Relaxed surfaces of AgAu2Al3O6 (C2/m)

Miller indices refer to the conventional cell with roughly a = 5.0 Å, b = 8.7 Å, c = 6.3 Å, beta = 105.3°. A slab's termination, or an adsorbate's site, needn't be the most stable one. Unless it was free, the lattice is the bulk crystal's, which may come from another functional.

A (13-1) slab (5 Ag, 15 Al, 10 Au and 30 O atoms), relaxed in r2SCAN:
60
Lattice="6.9806 0 0 -3.3579 7.8915 0 0 0 25.2011" pbc="T T F"
O 4.312 2.813 7.225
O 2.984 0.231 7.317
O -1.623 5.509 7.327
Ag 2.364 3.696 7.632
Au 1.14 1.078 7.718
Au 3.515 6.344 7.683
Al 4.489 1.146 7.87
Al -1.297 3.775 7.884
Al -0.121 6.4 7.906
O 0.419 4.566 8.218
O 1.683 7.195 8.203
O -0.686 1.9 8.303
O 4.218 1.261 9.698
O -1.551 3.873 9.719
O -0.275 6.506 9.717
Au 2.38 2.107 10.176
Al 5.905 2.069 10.207
Al 0.127 4.724 10.163
Au 3.585 4.722 10.185
Al 1.325 7.346 10.195
Ag -2.195 7.358 10.167
O 6.261 0.296 10.723
O 0.563 2.947 10.7
O 1.767 5.551 10.726
O -0.317 4.916 12.047
O 5.535 2.27 12.056
O 0.893 7.529 12.079
Au 2.414 0.483 12.608
Al 5.91 0.499 12.582
Al 0.132 3.119 12.601
Ag 3.623 3.119 12.601
Al 1.336 5.738 12.62
Au -2.149 5.754 12.593
O 1.71 3.967 13.145
O 2.995 6.6 13.122
O 0.582 1.321 13.154
O 5.478 0.686 14.475
O -0.299 3.29 14.501
O 0.984 5.941 14.478
Al 0.137 1.513 15.038
Au 3.66 1.515 15.016
Au 4.866 4.13 15.025
Al 1.34 4.168 14.994
Ag -0.898 6.771 15.034
Al 2.562 6.783 15.006
O 1.816 2.364 15.482
O 3.027 4.976 15.503
O -2.818 7.623 15.484
O 0.951 4.337 16.898
O -0.155 1.671 16.983
O 2.205 6.934 16.998
Al 1.561 2.462 17.317
Al 2.756 5.091 17.331
Al -2.972 7.728 17.295
Au -0.876 5.159 17.483
Au 0.372 7.784 17.518
Ag 4.882 2.541 17.569
O 1.888 0.728 17.874
O 4.262 6.006 17.885
O 2.933 3.424 17.976

A (100) slab (5 Ag, 15 Al, 10 Au and 30 O atoms), relaxed in r2SCAN:
60
Lattice="6.3365 0 0 0 8.6793 0 0 0 25.2663" pbc="T T F"
O 2.993 0 7.239
O 3.087 2.887 7.345
O 3.087 5.792 7.345
Ag 5.099 0 7.681
Au 5.127 2.883 7.704
Au 5.127 5.796 7.704
Al 2.107 1.421 7.909
Al 2.126 4.34 7.913
Al 2.107 7.258 7.909
O 0.823 2.88 8.226
O 0.823 5.8 8.226
O 0.839 0 8.346
O 2.39 1.464 9.744
O 2.334 4.34 9.715
O 2.39 7.216 9.744
Al 1.209 0 10.213
Au 4.419 1.454 10.207
Al 1.222 2.914 10.222
Ag 4.427 4.34 10.185
Al 1.222 5.766 10.222
Au 4.419 7.225 10.207
O 0.085 1.469 10.733
O 0.085 7.21 10.733
O 0.134 4.34 10.786
O 1.643 0 12.05
O 1.7 2.877 12.106
O 1.7 5.803 12.106
Ag 3.723 0 12.633
Al 0.554 1.424 12.633
Au 3.723 2.889 12.633
Al 0.554 4.34 12.633
Au 3.723 5.79 12.633
Al 0.554 7.255 12.633
O 5.802 0 13.216
O 5.745 2.877 13.161
O 5.745 5.803 13.161
O 1.024 1.469 14.533
O 0.975 4.34 14.481
O 1.024 7.21 14.533
Al 6.223 2.914 15.044
Al 6.223 5.766 15.044
Al 6.237 0 15.053
Au 3.026 1.454 15.059
Ag 3.018 4.34 15.081
Au 3.026 7.225 15.059
O 5.055 1.464 15.522
O 5.055 7.216 15.522
O 5.111 4.34 15.551
O 0.27 0 16.92
O 0.286 2.88 17.041
O 0.286 5.8 17.041
Al 5.338 1.421 17.358
Al 5.319 4.34 17.353
Al 5.338 7.258 17.358
Ag 2.346 0 17.586
Au 2.319 2.883 17.563
Au 2.319 5.796 17.563
O 4.358 2.887 17.921
O 4.358 5.792 17.921
O 4.452 0 18.027
